Relaxed crystal structures

La2Y68Hf3Mo11O144 (P-1), relaxed in r2SCAN:
{"group": "P-1", "cell": {"a": 19.525, "b": 19.515, "c": 9.325, "alpha": 89.99, "beta": 90.02, "gamma": 120.01}, "sites": [["Hf", "1a", 0, 0, 0], ["Hf", "2i", 0.8595, 0.7989, 0.9717], ["La", "2i", 0.3538, 0.2933, 0.982], ["Mo", "1d", 0.5, 0, 0], ["Mo", "1c", 0, 0.5, 0], ["Mo", "1e", 0.5, 0.5, 0], ["Mo", "2i", 0.3328, 0.1653, 0.3361], ["Mo", "2i", 0.8336, 0.1672, 0.3332], ["Mo", "2i", 0.3326, 0.6662, 0.3327], ["Mo", "2i", 0.8341, 0.6671, 0.328], ["Y", "2i", 0.0186, 0.1261, 0.6473], ["Y", "2i", 0.521, 0.1271, 0.643], ["Y", "2i", 0.0218, 0.6279, 0.6437], ["Y", "2i", 0.5223, 0.6283, 0.644], ["Y", "2i", 0.3722, 0.3932, 0.6429], ["Y", "2i", 0.8728, 0.3941, 0.6445], ["Y", "2i", 0.3719, 0.8932, 0.6439], ["Y", "2i", 0.8743, 0.8942, 0.6445], ["Y", "2i", 0.1064, 0.4784, 0.6439], ["Y", "2i", 0.6064, 0.4788, 0.6438], ["Y", "2i", 0.107, 0.9802, 0.6482], ["Y", "2i", 0.6058, 0.9794, 0.6435], ["Y", "2i", 0.8549, 0.2937, 0.9788], ["Y", "2i", 0.3538, 0.7942, 0.9763], ["Y", "2i", 0.203, 0.0594, 0.9764], ["Y", "2i", 0.7066, 0.0599, 0.9761], ["Y", "2i", 0.2051, 0.5604, 0.9774], ["Y", "2i", 0.7089, 0.5617, 0.9777], ["Y", "2i", 0.4408, 0.1442, 0.977], ["Y", "2i", 0.9399, 0.1431, 0.9776], ["Y", "2i", 0.4378, 0.6456, 0.9775], ["Y", "2i", 0.9394, 0.6455, 0.9769], ["Y", "2i", 0.1877, 0.4607, 0.3125], ["Y", "2i", 0.6879, 0.4612, 0.3114], ["Y", "2i", 0.1884, 0.9605, 0.3119], ["Y", "2i", 0.6877, 0.9606, 0.3085], ["Y", "2i", 0.0376, 0.2264, 0.3126], ["Y", "2i", 0.5392, 0.2273, 0.311], ["Y", "2i", 0.0401, 0.727, 0.3091], ["Y", "2i", 0.5382, 0.7278, 0.3139], ["Y", "2i", 0.27, 0.3113, 0.3159], ["Y", "2i", 0.7732, 0.3128, 0.3111], ["Y", "2i", 0.2727, 0.8117, 0.3101], ["Y", "2i", 0.7754, 0.812, 0.3134], ["O", "2i", 0.0149, 0.1116, 0.4003], ["O", "2i", 0.5162, 0.1117, 0.3998], ["O", "2i", 0.0162, 0.6117, 0.4001], ["O", "2i", 0.516, 0.6118, 0.4], ["O", "2i", 0.3868, 0.4036, 0.4007], ["O", "2i", 0.8885, 0.4048, 0.4009], ["O", "2i", 0.388, 0.9039, 0.4003], ["O", "2i", 0.8903, 0.9048, 0.3985], ["O", "2i", 0.0956, 0.4834, 0.3999], ["O", "2i", 0.5954, 0.4841, 0.4009], ["O", "2i", 0.0966, 0.9849, 0.3978], ["O", "2i", 0.596, 0.9844, 0.4007], ["O", "2i", 0.3485, 0.2752, 0.7265], ["O", "2i", 0.8494, 0.2787, 0.735], ["O", "2i", 0.3489, 0.7782, 0.7329], ["O", "2i", 0.8516, 0.7804, 0.7424], ["O", "2i", 0.2238, 0.074, 0.7319], ["O", "2i", 0.721, 0.0708, 0.7322], ["O", "2i", 0.2215, 0.5707, 0.7342], ["O", "2i", 0.7222, 0.572, 0.7343], ["O", "2i", 0.4296, 0.1498, 0.7333], ["O", "2i", 0.9267, 0.1504, 0.7317], ["O", "2i", 0.429, 0.6504, 0.7341], ["O", "2i", 0.9295, 0.6516, 0.7341], ["O", "2i", 0.1822, 0.4455, 0.0682], ["O", "2i", 0.6837, 0.4462, 0.066], ["O", "2i", 0.1834, 0.9455, 0.07], ["O", "2i", 0.6825, 0.9445, 0.0669], ["O", "2i", 0.0595, 0.2373, 0.0637], ["O", "2i", 0.5558, 0.2374, 0.0678], ["O", "2i", 0.0538, 0.7373, 0.065], ["O", "2i", 0.5514, 0.7384, 0.0714], ["O", "2i", 0.2467, 0.3104, 0.0641], ["O", "2i", 0.7627, 0.3173, 0.0668], ["O", "2i", 0.2621, 0.8177, 0.0667], ["O", "2i", 0.7756, 0.8198, 0.0698], ["O", "2i", 0.0272, 0.105, 0.8897], ["O", "2i", 0.5199, 0.0913, 0.8872], ["O", "2i", 0.0184, 0.591, 0.8876], ["O", "2i", 0.518, 0.5919, 0.8897], ["O", "2i", 0.4092, 0.4297, 0.8854], ["O", "2i", 0.9086, 0.4273, 0.8888], ["O", "2i", 0.4091, 0.928, 0.8873], ["O", "2i", 0.8984, 0.9156, 0.888], ["O", "2i", 0.0723, 0.481, 0.888], ["O", "2i", 0.5732, 0.4832, 0.8871], ["O", "2i", 0.079, 0.9767, 0.889], ["O", "2i", 0.5723, 0.9802, 0.8888], ["O", "2i", 0.3519, 0.2617, 0.2354], ["O", "2i", 0.8523, 0.2597, 0.2234], ["O", "2i", 0.3515, 0.7571, 0.2201], ["O", "2i", 0.8499, 0.7513, 0.2057], ["O", "2i", 0.2467, 0.0957, 0.2177], ["O", "2i", 0.7427, 0.0952, 0.2205], ["O", "2i", 0.2411, 0.5938, 0.2217], ["O", "2i", 0.74, 0.5929, 0.2233], ["O", "2i", 0.4062, 0.1497, 0.22], ["O", "2i", 0.9075, 0.1531, 0.2196], ["O", "2i", 0.4043, 0.6462, 0.222], ["O", "2i", 0.9061, 0.6462, 0.2219], ["O", "2i", 0.1859, 0.4247, 0.5565], ["O", "2i", 0.6864, 0.4254, 0.5548], ["O", "2i", 0.185, 0.9248, 0.5576], ["O", "2i", 0.685, 0.9243, 0.5522], ["O", "2i", 0.0765, 0.2597, 0.5571], ["O", "2i", 0.5759, 0.261, 0.5554], ["O", "2i", 0.0748, 0.7607, 0.5531], ["O", "2i", 0.5737, 0.7616, 0.5546], ["O", "2i", 0.2371, 0.3109, 0.5566], ["O", "2i", 0.7395, 0.3147, 0.5549], ["O", "2i", 0.2386, 0.8141, 0.5537], ["O", "2i", 0.7422, 0.8177, 0.5552]]}
